Relaxed structures from a DFT study of these cases:
- interstitial Ag in CoSi2 (Fm-3m)
- Ag on Co's site in CoSi2 (Fm-3m)
- Ag on Si's site in CoSi2 (Fm-3m)

They can include metastable forms and reference structures, such as a clean host or a free molecule. Learned potentials proposed many of the starting structures, and made any amorphous part.

A periodic cell (AgCo64Si128), relaxed in r2SCAN:
193
Lattice="0 10.632 10.632 10.632 0 10.632 10.632 10.632 0" pbc="T T T"
Co 7.974 7.974 0.005
Co 2.658 2.658 0.082
Si 1.196 1.196 1.196
Si 4.12 4.12 1.196
Si 6.657 6.657 1.334
Si 9.291 9.291 1.334
Co 2.658 0.082 2.658
Co 0.082 2.658 2.658
Ag 2.658 2.658 2.658
Co 5.234 2.658 2.658
Co 2.658 5.234 2.658
Si 6.651 3.99 3.99
Si 9.304 6.644 3.981
Si 3.99 6.651 3.99
Si 6.657 6.657 3.982
Si 6.644 9.304 3.981
Si 9.291 9.291 3.982
Si 11.958 9.297 3.99
Si 9.297 11.958 3.99
Si 4.12 1.196 4.12
Si 1.196 4.12 4.12
Si 4.12 4.12 4.12
Si 11.828 11.828 4.12
Co 2.658 2.658 5.234
Co 10.632 5.316 5.316
Co 7.974 7.974 5.311
Co 5.316 10.632 5.316
Co 5.372 5.372 5.372
Co 10.576 10.576 5.372
Si 9.304 3.981 6.644
Si 9.306 6.641 6.641
Si 11.967 6.644 6.644
Si 3.981 9.304 6.644
Si 6.641 9.306 6.641
Si 6.644 11.967 6.644
Si 6.657 1.334 6.657
Si 3.99 3.99 6.651
Si 6.657 3.982 6.657
Si 1.334 6.657 6.657
Si 3.982 6.657 6.657
Si 6.675 6.675 6.675
Si 9.273 9.273 6.675
Si 11.966 9.291 6.657
Si 14.614 9.291 6.657
Si 9.291 11.966 6.657
Si 11.958 11.958 6.651
Si 14.622 11.958 6.651
Si 9.291 14.614 6.657
Si 11.958 14.622 6.651
Co 7.974 0.005 7.974
Co 7.974 5.311 7.974
Co 0.005 7.974 7.974
Co 5.311 7.974 7.974
Co 10.637 7.974 7.974
Co 15.943 7.974 7.974
Co 7.974 10.637 7.974
Co 13.29 10.643 7.967
Co 10.643 13.29 7.967
Co 15.937 13.29 7.967
Co 7.974 15.943 7.974
Co 13.29 15.937 7.967
Si 9.291 1.334 9.291
Si 6.644 3.981 9.304
Si 9.291 3.982 9.291
Si 11.958 3.99 9.297
Si 3.981 6.644 9.304
Si 6.641 6.641 9.306
Si 9.273 6.675 9.273
Si 11.966 6.657 9.291
Si 14.614 6.657 9.291
Si 1.334 9.291 9.291
Si 3.982 9.291 9.291
Si 6.675 9.273 9.273
Si 9.306 9.306 9.306
Si 11.967 9.304 9.304
Si 14.613 9.304 9.304
Si 17.273 9.306 9.306
Si 3.99 11.958 9.297
Si 6.657 11.966 9.291
Si 9.304 11.967 9.304
Si 11.961 11.961 9.311
Si 14.619 11.961 9.311
Si 17.276 11.967 9.304
Si 6.657 14.614 9.291
Si 9.304 14.613 9.304
Si 11.961 14.619 9.311
Si 14.619 14.619 9.311
Si 9.306 17.273 9.306
Si 11.967 17.276 9.304
Co 5.316 5.316 10.632
Co 10.576 5.372 10.576
Co 7.974 7.974 10.637
Co 13.29 7.967 10.643
Co 5.372 10.576 10.576
Co 10.632 10.632 10.632
Co 15.948 10.632 10.632
Co 7.967 13.29 10.643
Co 13.29 13.29 10.634
Co 18.613 13.29 10.643
Co 10.632 15.948 10.632
Co 13.29 18.613 10.643
Si 11.828 4.12 11.828
Si 4.12 11.828 11.828
Si 9.297 3.99 11.958
Si 6.644 6.644 11.967
Si 9.291 6.657 11.966
Si 11.958 6.651 11.958
Si 14.622 6.651 11.958
Si 3.99 9.297 11.958
Si 6.657 9.291 11.966
Si 9.304 9.304 11.967
Si 11.961 9.311 11.961
Si 14.619 9.311 11.961
Si 17.276 9.304 11.967
Si 6.651 11.958 11.958
Si 9.311 11.961 11.961
Si 11.96 11.96 11.96
Si 14.62 11.96 11.96
Si 17.269 11.961 11.961
Si 19.928 11.958 11.958
Si 6.651 14.622 11.958
Si 9.311 14.619 11.961
Si 11.96 14.62 11.96
Si 14.62 14.62 11.96
Si 17.269 14.619 11.961
Si 9.304 17.276 11.967
Si 11.961 17.269 11.961
Si 14.619 17.269 11.961
Si 11.958 19.928 11.958
Co 10.643 7.967 13.29
Co 15.937 7.967 13.29
Co 7.967 10.643 13.29
Co 13.29 10.634 13.29
Co 18.613 10.643 13.29
Co 10.634 13.29 13.29
Co 15.946 13.29 13.29
Co 7.967 15.937 13.29
Co 13.29 15.946 13.29
Co 18.613 15.937 13.29
Co 10.643 18.613 13.29
Co 15.937 18.613 13.29
Si 9.291 6.657 14.614
Si 11.958 6.651 14.622
Si 6.657 9.291 14.614
Si 9.304 9.304 14.613
Si 11.961 9.311 14.619
Si 14.619 9.311 14.619
Si 6.651 11.958 14.622
Si 9.311 11.961 14.619
Si 11.96 11.96 14.62
Si 14.62 11.96 14.62
Si 17.269 11.961 14.619
Si 9.311 14.619 14.619
Si 11.96 14.62 14.62
Si 14.62 14.62 14.62
Si 17.269 14.619 14.619
Si 19.928 14.622 14.622
Si 11.961 17.269 14.619
Si 14.619 17.269 14.619
Si 17.276 17.276 14.613
Si 14.622 19.928 14.622
Co 7.974 7.974 15.943
Co 13.29 7.967 15.937
Co 10.632 10.632 15.948
Co 7.967 13.29 15.937
Co 13.29 13.29 15.946
Co 18.613 13.29 15.937
Co 15.948 15.948 15.948
Co 13.29 18.613 15.937
Co 21.208 16.004 16.004
Co 16.004 21.208 16.004
Si 9.306 9.306 17.273
Si 11.967 9.304 17.276
Si 9.304 11.967 17.276
Si 11.961 11.961 17.269
Si 14.619 11.961 17.269
Si 11.961 14.619 17.269
Si 14.619 14.619 17.269
Si 17.276 14.613 17.276
Si 14.613 17.276 17.276
Si 17.273 17.273 17.273
Si 19.905 17.307 17.307
Si 17.307 19.905 17.307
Co 13.29 10.643 18.613
Co 10.643 13.29 18.613
Co 15.937 13.29 18.613
Co 13.29 15.937 18.613
Si 11.958 11.958 19.928
Si 14.622 14.622 19.928
Si 17.307 17.307 19.905
Si 19.905 19.905 19.905
Co 16.004 16.004 21.208
Co 21.208 21.208 21.208

A periodic cell (AgCo63Si128), relaxed in r2SCAN:
192
Lattice="0 10.632 10.632 10.632 0 10.632 10.632 10.632 0" pbc="T T T"
Ag 0 0 0
Co 2.671 2.671 0
Co 5.316 5.316 0
Co 7.961 7.961 0
Si 3.996 3.996 1.334
Si 6.636 6.636 1.334
Si 1.446 1.446 1.446
Si 9.186 9.186 1.446
Co 2.671 0 2.671
Co 0 2.671 2.671
Co 5.32 2.661 2.661
Co 2.661 5.32 2.661
Co 7.971 5.312 2.661
Co 5.312 7.971 2.661
Co 10.632 7.961 2.671
Co 7.961 10.632 2.671
Si 3.996 1.334 3.996
Si 1.334 3.996 3.996
Si 3.988 3.988 3.988
Si 6.644 3.988 3.988
Si 3.988 6.644 3.988
Si 6.644 6.644 3.988
Si 9.298 6.636 3.996
Si 6.636 9.298 3.996
Si 9.301 9.301 4.015
Si 11.963 9.301 4.015
Si 9.301 11.963 4.015
Si 11.963 11.963 4.015
Co 5.316 0 5.316
Co 2.661 2.661 5.32
Co 7.971 2.661 5.312
Co 0 5.316 5.316
Co 5.316 5.316 5.316
Co 10.632 5.316 5.316
Co 2.661 7.971 5.312
Co 7.971 7.971 5.32
Co 13.292 7.971 5.32
Co 5.316 10.632 5.316
Co 10.632 10.632 5.321
Co 7.971 13.292 5.32
Si 6.636 1.334 6.636
Si 3.988 3.988 6.644
Si 6.644 3.988 6.644
Si 9.298 3.996 6.636
Si 1.334 6.636 6.636
Si 3.988 6.644 6.644
Si 6.644 6.644 6.644
Si 9.305 6.646 6.646
Si 11.959 6.646 6.646
Si 3.996 9.298 6.636
Si 6.646 9.305 6.646
Si 14.617 9.305 6.646
Si 6.646 11.959 6.646
Si 14.617 11.959 6.646
Si 9.305 14.617 6.646
Si 11.959 14.617 6.646
Si 9.301 9.301 6.651
Si 11.963 9.301 6.651
Si 9.301 11.963 6.651
Si 11.963 11.963 6.651
Co 7.961 0 7.961
Co 5.312 2.661 7.971
Co 10.632 2.671 7.961
Co 2.661 5.312 7.971
Co 7.971 5.32 7.971
Co 13.292 5.32 7.971
Co 0 7.961 7.961
Co 5.32 7.971 7.971
Co 10.632 7.975 7.975
Co 15.944 7.971 7.971
Co 2.671 10.632 7.961
Co 7.975 10.632 7.975
Co 13.289 10.632 7.975
Co 5.32 13.292 7.971
Co 10.632 13.289 7.975
Co 7.971 15.944 7.971
Si 9.186 1.446 9.186
Si 1.446 9.186 9.186
Si 6.636 3.996 9.298
Si 9.301 4.015 9.301
Si 11.963 4.015 9.301
Si 3.996 6.636 9.298
Si 6.646 6.646 9.305
Si 14.617 6.646 9.305
Si 9.301 6.651 9.301
Si 11.963 6.651 9.301
Si 4.015 9.301 9.301
Si 6.651 9.301 9.301
Si 9.304 9.304 9.304
Si 11.96 9.304 9.304
Si 14.612 9.301 9.301
Si 17.249 9.301 9.301
Si 4.015 11.963 9.301
Si 6.651 11.963 9.301
Si 9.304 11.96 9.304
Si 11.96 11.96 9.304
Si 14.612 11.963 9.301
Si 17.249 11.963 9.301
Si 6.646 14.617 9.305
Si 9.301 14.612 9.301
Si 11.963 14.612 9.301
Si 14.617 14.617 9.305
Si 9.301 17.249 9.301
Si 11.963 17.249 9.301
Co 7.961 2.671 10.632
Co 5.316 5.316 10.632
Co 10.632 5.321 10.632
Co 2.671 7.961 10.632
Co 7.975 7.975 10.632
Co 13.289 7.975 10.632
Co 5.321 10.632 10.632
Co 10.632 10.632 10.632
Co 15.942 10.632 10.632
Co 7.975 13.289 10.632
Co 13.289 13.289 10.632
Co 10.632 15.942 10.632
Si 9.301 4.015 11.963
Si 11.963 4.015 11.963
Si 6.646 6.646 11.959
Si 14.617 6.646 11.959
Si 9.301 6.651 11.963
Si 11.963 6.651 11.963
Si 4.015 9.301 11.963
Si 6.651 9.301 11.963
Si 9.304 9.304 11.96
Si 11.96 9.304 11.96
Si 14.612 9.301 11.963
Si 17.249 9.301 11.963
Si 4.015 11.963 11.963
Si 6.651 11.963 11.963
Si 9.304 11.96 11.96
Si 11.96 11.96 11.96
Si 14.612 11.963 11.963
Si 17.249 11.963 11.963
Si 6.646 14.617 11.959
Si 9.301 14.612 11.963
Si 11.963 14.612 11.963
Si 14.617 14.617 11.959
Si 17.268 14.628 11.966
Si 9.301 17.249 11.963
Si 11.963 17.249 11.963
Si 14.628 17.268 11.966
Si 19.818 12.078 12.078
Si 12.078 19.818 12.078
Co 7.971 5.32 13.292
Co 5.32 7.971 13.292
Co 10.632 7.975 13.289
Co 7.975 10.632 13.289
Co 13.289 10.632 13.289
Co 10.632 13.289 13.289
Co 15.944 13.292 13.292
Co 13.292 15.944 13.292
Si 9.305 6.646 14.617
Si 11.959 6.646 14.617
Si 6.646 9.305 14.617
Si 9.301 9.301 14.612
Si 11.963 9.301 14.612
Si 14.617 9.305 14.617
Si 6.646 11.959 14.617
Si 9.301 11.963 14.612
Si 11.963 11.963 14.612
Si 14.617 11.959 14.617
Si 17.268 11.966 14.628
Si 9.305 14.617 14.617
Si 11.959 14.617 14.617
Si 14.62 14.62 14.62
Si 17.276 14.62 14.62
Si 19.93 14.628 14.628
Si 11.966 17.268 14.628
Si 14.62 17.276 14.62
Si 17.276 17.276 14.62
Si 14.628 19.93 14.628
Co 7.971 7.971 15.944
Co 10.632 10.632 15.942
Co 13.292 13.292 15.944
Co 15.948 15.948 15.948
Si 9.301 9.301 17.249
Si 11.963 9.301 17.249
Si 9.301 11.963 17.249
Si 11.963 11.963 17.249
Si 14.628 11.966 17.268
Si 11.966 14.628 17.268
Si 14.62 14.62 17.276
Si 17.276 14.62 17.276
Si 14.62 17.276 17.276
Si 17.276 17.276 17.276
Si 19.93 17.268 17.268
Si 17.268 19.93 17.268
Si 12.078 12.078 19.818
Si 19.818 19.818 19.818
Si 14.628 14.628 19.93
Si 17.268 17.268 19.93

A periodic cell (AgCo64Si127), relaxed in r2SCAN:
192
Lattice="0 10.632 10.632 10.632 0 10.632 10.632 10.632 0" pbc="T T T"
Ag 1.329 1.329 1.329
Si 4.006 4.006 1.333
Si 6.645 6.645 1.331
Si 9.284 9.284 1.333
Co 5.322 2.668 2.668
Co 2.668 5.322 2.668
Co 7.975 5.315 2.658
Co 5.315 7.975 2.658
Co 10.622 7.968 2.668
Co 7.968 10.622 2.668
Si 4.006 1.333 4.006
Si 1.333 4.006 4.006
Si 3.996 3.996 3.996
Si 6.65 3.992 3.992
Si 6.645 6.645 3.984
Si 9.297 6.64 3.992
Si 3.992 6.65 3.992
Si 6.64 9.297 3.992
Si 9.294 9.294 3.996
Si 11.957 9.284 4.006
Si 9.284 11.957 4.006
Si 11.961 11.961 4.044
Co 2.668 2.668 5.322
Co 7.975 2.658 5.315
Co 5.321 5.321 5.321
Co 10.632 5.315 5.315
Co 2.658 7.975 5.315
Co 7.969 7.969 5.321
Co 5.315 10.632 5.315
Co 10.622 10.622 5.322
Si 6.645 1.331 6.645
Si 6.645 3.984 6.645
Si 9.297 3.992 6.64
Si 1.331 6.645 6.645
Si 3.984 6.645 6.645
Si 6.645 6.645 6.645
Si 9.306 6.645 6.645
Si 11.959 6.645 6.645
Si 3.992 9.297 6.64
Si 6.645 9.306 6.645
Si 11.962 9.299 6.649
Si 14.618 9.304 6.649
Si 6.645 11.959 6.645
Si 9.299 11.962 6.649
Si 11.961 11.961 6.648
Si 14.622 11.96 6.649
Si 9.304 14.618 6.649
Si 11.96 14.622 6.649
Si 3.992 3.992 6.65
Si 9.297 9.297 6.65
Co 5.315 2.658 7.975
Co 10.622 2.668 7.968
Co 2.658 5.315 7.975
Co 7.969 5.321 7.969
Co 5.321 7.969 7.969
Co 10.632 7.975 7.975
Co 15.947 7.975 7.975
Co 2.668 10.622 7.968
Co 7.975 10.632 7.975
Co 13.288 10.633 7.974
Co 10.633 13.288 7.974
Co 7.975 15.947 7.975
Si 9.284 1.333 9.284
Si 6.64 3.992 9.297
Si 9.294 3.996 9.294
Si 11.957 4.006 9.284
Si 3.992 6.64 9.297
Si 6.645 6.645 9.306
Si 11.962 6.649 9.299
Si 14.618 6.649 9.304
Si 9.297 6.65 9.297
Si 1.333 9.284 9.284
Si 3.996 9.294 9.294
Si 6.65 9.297 9.297
Si 9.303 9.303 9.303
Si 11.961 9.303 9.303
Si 14.618 9.304 9.304
Si 17.272 9.304 9.304
Si 4.006 11.957 9.284
Si 6.649 11.962 9.299
Si 9.303 11.961 9.303
Si 11.961 11.961 9.306
Si 14.619 11.961 9.303
Si 17.273 11.96 9.299
Si 6.649 14.618 9.304
Si 9.304 14.618 9.304
Si 11.961 14.619 9.303
Si 14.619 14.619 9.303
Si 9.304 17.272 9.304
Si 11.96 17.273 9.299
Co 7.968 2.668 10.622
Co 5.315 5.315 10.632
Co 10.622 5.322 10.622
Co 2.668 7.968 10.622
Co 7.975 7.975 10.632
Co 13.288 7.974 10.633
Co 5.322 10.622 10.622
Co 10.631 10.631 10.631
Co 15.947 10.633 10.633
Co 7.974 13.288 10.633
Co 13.291 13.291 10.631
Co 10.633 15.947 10.633
Si 9.284 4.006 11.957
Si 11.961 4.044 11.961
Si 6.645 6.645 11.959
Si 9.299 6.649 11.962
Si 11.961 6.648 11.961
Si 14.622 6.649 11.96
Si 4.006 9.284 11.957
Si 6.649 9.299 11.962
Si 9.303 9.303 11.961
Si 11.961 9.306 11.961
Si 14.619 9.303 11.961
Si 17.273 9.299 11.96
Si 4.044 11.961 11.961
Si 6.648 11.961 11.961
Si 9.306 11.961 11.961
Si 11.961 11.961 11.961
Si 14.616 11.961 11.961
Si 17.274 11.961 11.961
Si 19.878 11.961 11.961
Si 6.649 14.622 11.96
Si 9.303 14.619 11.961
Si 11.961 14.616 11.961
Si 14.619 14.619 11.961
Si 17.273 14.622 11.962
Si 9.299 17.273 11.96
Si 11.961 17.274 11.961
Si 14.622 17.273 11.962
Si 11.961 19.878 11.961
Co 10.633 7.974 13.288
Co 7.974 10.633 13.288
Co 13.291 10.631 13.291
Co 10.631 13.291 13.291
Co 15.947 13.288 13.288
Co 13.288 15.947 13.288
Co 18.599 15.955 13.293
Co 15.955 18.599 13.293
Co 21.202 13.352 13.352
Co 13.352 21.202 13.352
Si 9.304 6.649 14.618
Si 11.96 6.649 14.622
Si 6.649 9.304 14.618
Si 9.304 9.304 14.618
Si 11.961 9.303 14.619
Si 14.619 9.303 14.619
Si 6.649 11.96 14.622
Si 9.303 11.961 14.619
Si 11.961 11.961 14.616
Si 14.619 11.961 14.619
Si 17.273 11.962 14.622
Si 9.303 14.619 14.619
Si 11.961 14.619 14.619
Si 14.618 14.618 14.618
Si 17.272 14.618 14.618
Si 19.913 14.641 14.641
Si 11.962 17.273 14.622
Si 14.618 17.272 14.618
Si 17.277 17.277 14.623
Si 14.641 19.913 14.641
Co 7.975 7.975 15.947
Co 10.633 10.633 15.947
Co 13.288 13.288 15.947
Co 15.947 15.947 15.947
Co 18.599 13.293 15.955
Co 21.261 15.955 15.955
Co 13.293 18.599 15.955
Co 15.955 21.261 15.955
Si 9.304 9.304 17.272
Si 11.96 9.299 17.273
Si 9.299 11.96 17.273
Si 11.961 11.961 17.274
Si 14.622 11.962 17.273
Si 11.962 14.622 17.273
Si 14.618 14.618 17.272
Si 17.277 14.623 17.277
Si 14.623 17.277 17.277
Si 17.277 17.277 17.277
Si 19.931 17.277 17.277
Si 17.277 19.931 17.277
Co 15.955 13.293 18.599
Co 13.293 15.955 18.599
Co 21.261 18.599 18.599
Co 18.599 21.261 18.599
Si 11.961 11.961 19.878
Si 14.641 14.641 19.913
Si 17.277 17.277 19.931
Si 19.913 19.913 19.913
Co 13.352 13.352 21.202
Co 21.202 21.202 21.202
Co 15.955 15.955 21.261
Co 18.599 18.599 21.261
